Relaxed structures: P4/mbm Nb3Si2(100) on Im-3m Fe(110)

3 cells of Nb3Si2(100) on 12 of Fe(110), with [01-1] along [1-15]; the film is strained by +2.6% and −4.4% in the plane and +0.9% along its normal. The learned potential PET-MAD placed the film on the substrate, for up to three pairs of terminations. DFT then relaxed up to 6 Å on each side of the interface, with the rest of the substrate held and the rest of the film rigid, and the same atoms of each slab alone.

The interface (72 Fe, 36 Nb and 24 Si atoms), relaxed in r2SCAN+rVV10:
132
Lattice="2.4725 6.9932 0 -9.8899 0 0 0 0 38.4" pbc="T T F"
Fe -9.066 1.165 7.143
Fe -6.593 1.165 7.143
Fe -4.121 1.165 7.143
Fe -1.648 1.165 7.143
Fe -7.417 3.497 7.143
Fe -4.945 3.497 7.143
Fe -2.473 3.497 7.143
Fe 0 3.497 7.143
Fe -5.769 5.828 7.143
Fe -3.297 5.828 7.143
Fe -0.824 5.828 7.143
Fe 1.648 5.828 7.143
Fe -7.417 0 9.162
Fe -4.945 0 9.162
Fe -2.472 0 9.162
Fe 0 0 9.162
Fe -8.242 2.331 9.162
Fe -5.769 2.331 9.162
Fe -3.297 2.331 9.162
Fe -0.824 2.331 9.162
Fe -6.593 4.662 9.162
Fe -4.121 4.662 9.162
Fe -1.648 4.662 9.162
Fe 0.824 4.662 9.162
Fe -9.066 1.165 11.181
Fe -6.593 1.165 11.181
Fe -4.121 1.165 11.181
Fe -1.648 1.165 11.181
Fe -7.417 3.497 11.181
Fe -4.945 3.497 11.181
Fe -2.473 3.497 11.181
Fe 0 3.497 11.181
Fe -5.769 5.828 11.181
Fe -3.297 5.828 11.181
Fe -0.824 5.828 11.181
Fe 1.648 5.828 11.181
Fe -8.239 2.325 13.192
Fe -5.768 2.322 13.191
Fe -3.298 2.328 13.187
Fe -0.821 2.326 13.199
Fe -6.594 4.66 13.193
Fe -4.119 4.665 13.195
Fe -1.643 4.659 13.19
Fe 0.827 4.652 13.196
Fe -7.414 6.992 13.2
Fe -4.943 6.986 13.198
Fe -2.472 6.98 13.194
Fe 0.004 6.988 13.193
Fe -6.59 1.133 15.212
Fe -4.115 1.132 15.183
Fe -9.048 1.176 15.221
Fe -1.635 1.175 15.21
Fe -7.421 3.471 15.206
Fe -4.953 3.504 15.185
Fe -2.466 3.502 15.183
Fe -0.003 3.472 15.23
Fe -5.76 5.839 15.216
Fe -3.292 5.817 15.247
Fe -0.827 5.8 15.2
Fe 1.644 5.815 15.202
Fe -5.722 2.254 17.113
Fe -3.318 2.429 17.104
Fe -9.85 0.101 17.183
Fe -1.691 4.581 17.225
Fe 0.791 4.605 17.202
Fe -6.642 4.717 17.2
Fe 0.041 6.964 17.169
Fe -8.206 2.276 17.31
Fe -4.146 4.683 17.299
Fe -2.416 6.902 17.321
Fe -4.922 6.956 17.334
Fe -0.866 2.316 17.404
Si -0.863 5.64 19.132
Si -6.023 1.035 19.188
Nb -3.162 1.316 19.246
Nb -5.654 3.648 19.247
Si -8.493 3.447 19.289
Nb 1.798 6.015 19.275
Nb -2.797 3.988 19.954
Nb -5.302 6.276 20.045
Nb -0.316 1.632 20.096
Si -4.688 2.187 21.063
Si -7.165 4.511 21.102
Si 0.246 6.86 21.085
Nb -2.462 6.616 21.334
Nb -7.419 1.954 21.354
Nb 0.017 4.304 21.401
Nb -2.467 1.965 22.442
Nb -4.943 4.282 22.437
Nb -7.417 6.62 22.445
Si -2.265 4.495 22.644
Si 0.226 2.166 22.685
Si -4.715 6.821 22.666
Nb -5.348 1.582 23.555
Nb -7.822 3.92 23.576
Nb -0.417 6.257 23.562
Si -1.023 1.014 24.418
Si -3.496 3.345 24.418
Si -5.968 5.676 24.418
Nb -8.2 1.244 24.729
Nb -0.783 3.575 24.729
Nb -3.255 5.906 24.729
Nb -3.256 1.243 25.787
Nb -5.728 3.574 25.787
Nb 1.689 5.905 25.787
Si -5.968 1.014 26.098
Si -8.44 3.345 26.098
Si -1.023 5.676 26.098
Nb -0.394 1.591 26.934
Nb -2.866 3.922 26.934
Nb -5.339 6.253 26.934
Si -4.714 2.154 27.807
Si -7.186 4.485 27.807
Si 0.231 6.816 27.807
Nb -7.431 1.945 28.077
Nb -0.013 4.277 28.077
Nb -2.486 6.608 28.077
Nb -2.426 1.978 29.084
Nb -4.899 4.309 29.084
Nb -7.371 6.64 29.084
Si 0.244 2.187 29.448
Si -2.229 4.518 29.448
Si -4.701 6.849 29.448
Nb -5.347 1.621 30.331
Nb -7.819 3.952 30.331
Nb -0.402 6.284 30.331
Si -0.941 0.992 31.204
Si -3.413 3.323 31.204
Si -5.886 5.654 31.204
Nb -8.125 1.33 31.269
Nb -0.708 3.661 31.269
Nb -3.18 5.992 31.269

The strained slab of P4/mbm Nb3Si2(100) alone (36 Nb and 24 Si atoms), relaxed in r2SCAN+rVV10:
60
Lattice="2.4725 6.9932 0 -9.8899 0 0 0 0 25.6" pbc="T T F"
Si -5.89 0.998 6.798
Nb -3.122 1.353 6.771
Si -8.362 3.329 6.798
Nb -5.595 3.684 6.771
Si -0.945 5.66 6.798
Nb 1.823 6.015 6.771
Nb -0.371 1.623 7.684
Nb -2.844 3.954 7.684
Nb -5.316 6.285 7.684
Si -4.68 2.184 8.563
Si -7.152 4.515 8.563
Si 0.265 6.846 8.563
Nb -7.356 1.972 8.946
Nb 0.061 4.304 8.946
Nb -2.411 6.635 8.946
Nb -2.462 1.949 9.963
Nb -4.934 4.28 9.963
Nb -7.407 6.611 9.963
Si 0.246 2.159 10.227
Si -2.226 4.49 10.227
Si -4.699 6.821 10.227
Nb -5.32 1.589 11.1
Nb -7.792 3.92 11.1
Nb -0.375 6.251 11.1
Si -1.005 1.01 11.96
Si -3.477 3.341 11.96
Si -5.949 5.672 11.96
Nb -8.182 1.239 12.271
Nb -0.764 3.57 12.271
Nb -3.237 5.902 12.271
Nb -3.237 1.239 13.329
Nb -5.71 3.57 13.329
Nb 1.708 5.901 13.329
Si -5.949 1.01 13.64
Si -8.422 3.341 13.64
Si -1.004 5.672 13.64
Nb -0.375 1.587 14.476
Nb -2.848 3.917 14.476
Nb -5.32 6.249 14.476
Si -4.695 2.15 15.35
Si -7.168 4.481 15.35
Si 0.25 6.812 15.35
Nb -7.412 1.941 15.619
Nb 0.005 4.272 15.619
Nb -2.468 6.603 15.619
Nb -2.408 1.974 16.626
Nb -4.88 4.305 16.626
Nb -7.353 6.636 16.626
Si 0.262 2.183 16.99
Si -2.21 4.514 16.99
Si -4.683 6.845 16.99
Nb -5.328 1.617 17.873
Nb -7.801 3.948 17.873
Nb -0.383 6.279 17.873
Si -0.922 0.987 18.746
Si -3.395 3.318 18.746
Si -5.867 5.649 18.746
Nb -8.107 1.326 18.811
Nb -0.689 3.657 18.811
Nb -3.162 5.988 18.811

The interface (72 Fe, 36 Nb and 24 Si atoms), relaxed in r2SCAN+rVV10:
132
Lattice="2.4725 6.9932 0 -9.8899 0 0 0 0 38.4" pbc="T T F"
Fe -9.066 1.165 6.98
Fe -6.593 1.165 6.98
Fe -4.121 1.165 6.98
Fe -1.648 1.165 6.98
Fe -7.417 3.497 6.98
Fe -4.945 3.497 6.98
Fe -2.473 3.497 6.98
Fe 0 3.497 6.98
Fe -5.769 5.828 6.98
Fe -3.297 5.828 6.98
Fe -0.824 5.828 6.98
Fe 1.648 5.828 6.98
Fe -7.417 0 8.999
Fe -4.945 0 8.999
Fe -2.472 0 8.999
Fe 0 0 8.999
Fe -8.242 2.331 8.999
Fe -5.769 2.331 8.999
Fe -3.297 2.331 8.999
Fe -0.824 2.331 8.999
Fe -6.593 4.662 8.999
Fe -4.121 4.662 8.999
Fe -1.648 4.662 8.999
Fe 0.824 4.662 8.999
Fe -9.066 1.165 11.017
Fe -6.593 1.165 11.017
Fe -4.121 1.165 11.017
Fe -1.648 1.165 11.017
Fe -7.417 3.497 11.017
Fe -4.945 3.497 11.017
Fe -2.473 3.497 11.017
Fe 0 3.497 11.017
Fe -5.769 5.828 11.017
Fe -3.297 5.828 11.017
Fe -0.824 5.828 11.017
Fe 1.648 5.828 11.017
Fe -7.425 0.003 13.043
Fe -4.947 0.013 13.017
Fe -2.468 0.028 13.03
Fe -0.002 0.013 13.023
Fe -8.246 2.33 13.037
Fe -5.767 2.346 13.039
Fe -0.832 2.33 13.043
Fe -3.291 2.356 13.033
Fe -6.587 4.683 13.041
Fe -4.137 4.656 13.018
Fe -1.653 4.659 13.027
Fe 0.828 4.67 13.023
Fe -4.093 1.253 15.006
Fe -7.384 3.534 15.012
Fe -0.028 3.475 15.023
Fe -3.342 5.762 14.973
Fe -0.82 5.85 14.993
Fe 1.68 5.905 15.021
Fe -9.108 1.141 15.059
Fe -6.632 1.165 15.063
Fe -1.652 1.215 15.123
Fe -2.474 3.501 15.107
Fe -4.924 3.558 15.101
Fe -5.762 5.873 15.139
Fe -2.568 6.969 16.698
Fe 0.951 4.657 16.828
Fe -8.323 2.305 16.889
Fe -5.714 2.386 17.044
Fe -1.613 4.74 17.012
Fe -2.573 0.071 17.062
Fe -6.539 4.755 17.141
Fe -0.13 0.032 17.268
Fe -3.268 2.426 17.296
Fe -0.813 2.435 17.331
Fe -4.089 4.753 17.282
Fe -7.481 0.12 17.449
Nb -4.803 0.637 18.837
Nb -7.316 3.073 18.865
Nb 0.073 5.31 18.866
Si -9.238 1.3 19.205
Si -1.998 3.659 19.206
Si -4.275 5.893 19.447
Nb -2.01 1.098 19.84
Nb -4.555 3.364 19.906
Nb -6.951 5.782 19.947
Nb -6.99 1.045 20.933
Nb 0.423 3.376 20.94
Nb -2.032 5.699 20.979
Si -4.234 1.283 21.263
Si -6.73 3.646 21.292
Si 0.705 5.985 21.269
Nb 0.07 0.723 22.025
Nb -2.409 3.047 22.014
Nb -4.886 5.38 22.059
Si -5.524 0.129 22.941
Si -7.996 2.453 22.934
Si -0.573 4.784 22.94
Nb -2.807 0.354 23.266
Nb -5.275 2.682 23.263
Nb -7.759 5.015 23.277
Nb -7.745 0.36 24.309
Nb -0.327 2.691 24.309
Nb -2.8 5.022 24.309
Si -0.567 0.131 24.619
Si -3.039 2.462 24.619
Si -5.512 4.793 24.619
Nb -4.882 0.716 25.473
Nb -7.354 3.047 25.473
Nb 0.063 5.378 25.473
Si -9.194 1.3 26.328
Si -1.777 3.631 26.328
Si -4.25 5.962 26.328
Nb -2.026 1.062 26.618
Nb -4.498 3.393 26.618
Nb -6.971 5.724 26.618
Nb -6.952 1.091 27.65
Nb 0.465 3.422 27.65
Nb -2.008 5.753 27.65
Si -4.258 1.292 28.011
Si -6.731 3.623 28.011
Si 0.687 5.954 28.011
Nb 0.067 0.721 28.838
Nb -2.406 3.053 28.838
Nb -4.878 5.384 28.838
Si -5.499 0.172 29.785
Si -7.972 2.503 29.785
Si -0.554 4.834 29.785
Nb -2.774 0.392 29.953
Nb -5.246 2.723 29.953
Nb -7.719 5.054 29.953
Nb -7.889 0.232 30.847
Nb -0.471 2.563 30.847
Nb -2.944 4.895 30.847
Si -0.559 0.114 31.438
Si -3.032 2.445 31.438
Si -5.504 4.776 31.438

The strained slab of P4/mbm Nb3Si2(100) alone (36 Nb and 24 Si atoms), relaxed in r2SCAN+rVV10:
60
Lattice="2.4725 6.9932 0 -9.8899 0 0 0 0 25.6" pbc="T T F"
Nb -4.794 0.791 6.49
Nb -7.261 3.119 6.49
Nb 0.153 5.454 6.49
Si -9.195 1.375 6.949
Si -1.777 3.705 6.949
Si -4.25 6.036 6.948
Nb -1.981 1.188 7.635
Nb -4.453 3.519 7.635
Nb -6.926 5.849 7.635
Nb -6.913 1.197 8.447
Nb 0.504 3.528 8.447
Nb -1.968 5.859 8.447
Si -4.209 1.399 8.886
Si -6.682 3.73 8.886
Si 0.736 6.061 8.886
Nb 0.089 0.804 9.653
Nb -2.383 3.135 9.653
Nb -4.856 5.466 9.653
Si -5.507 0.199 10.525
Si -7.979 2.53 10.525
Si -0.562 4.861 10.525
Nb -2.797 0.417 10.88
Nb -5.27 2.748 10.88
Nb -7.742 5.079 10.88
Nb -7.733 0.429 11.91
Nb -0.316 2.76 11.91
Nb -2.788 5.091 11.91
Si -0.555 0.2 12.22
Si -3.027 2.531 12.22
Si -5.5 4.862 12.22
Nb -4.87 0.785 13.074
Nb -7.343 3.116 13.074
Nb 0.075 5.447 13.074
Si -9.183 1.369 13.929
Si -1.765 3.7 13.929
Si -4.238 6.031 13.929
Nb -2.014 1.131 14.219
Nb -4.487 3.462 14.219
Nb -6.959 5.794 14.219
Nb -6.941 1.16 15.251
Nb 0.476 3.491 15.251
Nb -1.996 5.822 15.251
Si -4.246 1.361 15.612
Si -6.719 3.692 15.612
Si 0.698 6.023 15.612
Nb 0.078 0.791 16.439
Nb -2.394 3.122 16.439
Nb -4.867 5.453 16.439
Si -5.488 0.241 17.385
Si -7.96 2.572 17.385
Si -0.543 4.903 17.385
Nb -2.762 0.461 17.554
Nb -5.235 2.792 17.554
Nb -7.707 5.123 17.554
Nb -7.877 0.302 18.448
Nb -0.46 2.633 18.448
Nb -2.932 4.964 18.448
Si -0.548 0.183 19.039
Si -3.02 2.514 19.039
Si -5.492 4.845 19.039

The interface (72 Fe, 36 Nb and 24 Si atoms), relaxed in r2SCAN+rVV10:
132
Lattice="2.4725 6.9932 0 -9.8899 0 0 0 0 38.4" pbc="T T F"
Fe -9.066 1.165 7.06
Fe -6.593 1.165 7.06
Fe -4.121 1.165 7.06
Fe -1.648 1.165 7.06
Fe -7.417 3.497 7.06
Fe -4.945 3.497 7.06
Fe -2.473 3.497 7.06
Fe 0 3.497 7.06
Fe -5.769 5.828 7.06
Fe -3.297 5.828 7.06
Fe -0.824 5.828 7.06
Fe 1.648 5.828 7.06
Fe -7.417 0 9.079
Fe -4.945 0 9.079
Fe -2.472 0 9.079
Fe 0 0 9.079
Fe -8.242 2.331 9.079
Fe -5.769 2.331 9.079
Fe -3.297 2.331 9.079
Fe -0.824 2.331 9.079
Fe -6.593 4.662 9.079
Fe -4.121 4.662 9.079
Fe -1.648 4.662 9.079
Fe 0.824 4.662 9.079
Fe -9.066 1.165 11.098
Fe -6.593 1.165 11.098
Fe -4.121 1.165 11.098
Fe -1.648 1.165 11.098
Fe -7.417 3.497 11.098
Fe -4.945 3.497 11.098
Fe -2.473 3.497 11.098
Fe 0 3.497 11.098
Fe -5.769 5.828 11.098
Fe -3.297 5.828 11.098
Fe -0.824 5.828 11.098
Fe 1.648 5.828 11.098
Fe -7.428 0.006 13.11
Fe -0.004 0.011 13.102
Fe -8.243 2.34 13.125
Fe -5.776 2.329 13.118
Fe -3.303 2.336 13.113
Fe -0.822 2.349 13.116
Fe 0.807 4.647 13.104
Fe -6.599 4.655 13.117
Fe -4.12 4.676 13.118
Fe -1.66 4.66 13.11
Fe -2.487 6.99 13.109
Fe -0.008 6.991 13.097
Fe -4.17 1.129 15.121
Fe -9.081 1.21 15.135
Fe -6.633 1.157 15.14
Fe -1.67 1.193 15.086
Fe -4.944 3.507 15.101
Fe -2.469 3.523 15.13
Fe -5.763 5.846 15.107
Fe -0.854 5.813 15.102
Fe 1.634 5.799 15.06
Fe -7.445 3.478 15.182
Fe -0.007 3.508 15.193
Fe -3.294 5.861 15.18
Fe -3.409 2.236 17.038
Fe -0.059 6.937 17.011
Fe 2.358 6.914 16.958
Fe -5.85 2.286 17.067
Fe -6.504 4.629 17.131
Fe -3.996 4.632 17.137
Fe -7.539 0.109 17.176
Fe -0.897 2.359 17.21
Fe 0.863 4.699 17.197
Fe -1.57 4.777 17.215
Fe -4.998 0.057 17.471
Fe -8.256 2.433 17.469
Si -2.465 3.366 18.83
Si 0.169 1.032 18.891
Si -4.958 5.648 18.933
Nb -2.545 0.88 19.318
Nb -5.084 3.162 19.319
Nb -7.563 5.51 19.32
Nb -0.165 3.145 20.227
Nb -7.544 0.789 20.288
Nb -2.66 5.425 20.289
Si -4.889 0.949 20.463
Si -7.394 3.311 20.494
Si 0.019 5.654 20.487
Nb -0.566 0.432 21.407
Nb -3.042 2.744 21.389
Nb -5.526 5.077 21.429
Si -8.625 2.175 22.228
Si -1.201 4.497 22.231
Si -3.668 6.83 22.245
Nb -3.451 0.051 22.583
Nb -5.916 2.384 22.581
Nb 1.496 4.72 22.579
Nb -8.391 0.063 23.624
Nb -0.972 2.393 23.616
Nb -3.446 4.722 23.629
Si -3.683 2.168 23.93
Si -6.162 4.496 23.941
Si 1.258 6.831 23.934
Nb -5.526 0.421 24.783
Nb -7.998 2.752 24.783
Nb -0.581 5.083 24.783
Si 0.051 1.005 25.638
Si -2.421 3.336 25.638
Si -4.894 5.667 25.638
Nb -2.661 0.775 25.95
Nb -5.134 3.106 25.95
Nb -7.606 5.437 25.95
Nb -7.589 0.799 26.952
Nb -0.171 3.13 26.952
Nb -2.644 5.461 26.952
Si -4.879 1.01 27.317
Si -7.351 3.341 27.317
Si 0.066 5.672 27.317
Nb -0.592 0.408 28.183
Nb -3.065 2.739 28.183
Nb -5.537 5.07 28.183
Si -8.656 2.155 28.926
Si -1.239 4.486 28.926
Si -3.711 6.817 28.926
Nb -3.46 0.044 29.401
Nb -5.933 2.376 29.401
Nb 1.484 4.707 29.401
Nb -8.409 0.037 30.209
Nb -0.992 2.369 30.209
Nb -3.464 4.7 30.209
Si -3.637 2.192 30.876
Si -6.11 4.524 30.876
Si 1.308 6.855 30.876
Nb -5.58 0.427 31.294
Nb -8.053 2.758 31.294
Nb -0.635 5.089 31.294

The strained slab of P4/mbm Nb3Si2(100) alone (36 Nb and 24 Si atoms), relaxed in r2SCAN+rVV10:
60
Lattice="2.4725 6.9932 0 -9.8899 0 0 0 0 25.6" pbc="T T F"
Si -0.004 1.206 6.546
Si -2.476 3.536 6.546
Si -4.949 5.867 6.546
Nb -2.552 1.106 7.147
Nb -5.025 3.437 7.147
Nb -7.497 5.768 7.147
Nb -7.659 0.947 8.026
Nb -0.242 3.278 8.026
Nb -2.714 5.609 8.026
Si -4.957 1.157 8.159
Si -7.429 3.488 8.159
Si -0.012 5.819 8.159
Nb -0.626 0.62 9.146
Nb -3.099 2.951 9.146
Nb -5.572 5.282 9.146
Si -6.181 0.041 9.962
Si -8.654 2.372 9.962
Si -1.237 4.703 9.962
Nb -3.5 0.241 10.323
Nb -5.973 2.572 10.323
Nb 1.445 4.903 10.323
Nb -8.429 0.269 11.372
Nb -1.011 2.601 11.372
Nb -3.483 4.932 11.371
Si -1.264 0.034 11.671
Si -3.736 2.365 11.671
Si -6.208 4.696 11.671
Nb -5.573 0.619 12.523
Nb -8.045 2.95 12.523
Nb -0.628 5.282 12.523
Si 0.005 1.204 13.378
Si -2.468 3.535 13.378
Si -4.94 5.866 13.378
Nb -2.708 0.974 13.689
Nb -5.18 3.305 13.689
Nb -7.653 5.636 13.689
Nb -7.636 0.998 14.691
Nb -0.218 3.329 14.691
Nb -2.691 5.66 14.691
Si -4.926 1.208 15.057
Si -7.398 3.539 15.057
Si 0.019 5.871 15.057
Nb -0.639 0.607 15.923
Nb -3.112 2.938 15.923
Nb -5.584 5.269 15.923
Si -6.23 0.023 16.666
Si -8.703 2.354 16.666
Si -1.285 4.685 16.666
Nb -3.507 0.243 17.14
Nb -5.98 2.574 17.14
Nb 1.438 4.905 17.14
Nb -8.456 0.236 17.949
Nb -1.039 2.567 17.949
Nb -3.511 4.898 17.949
Si -1.211 0.06 18.616
Si -3.684 2.391 18.616
Si -6.156 4.722 18.616
Nb -5.627 0.626 19.033
Nb -8.1 2.957 19.033
Nb -0.682 5.288 19.033
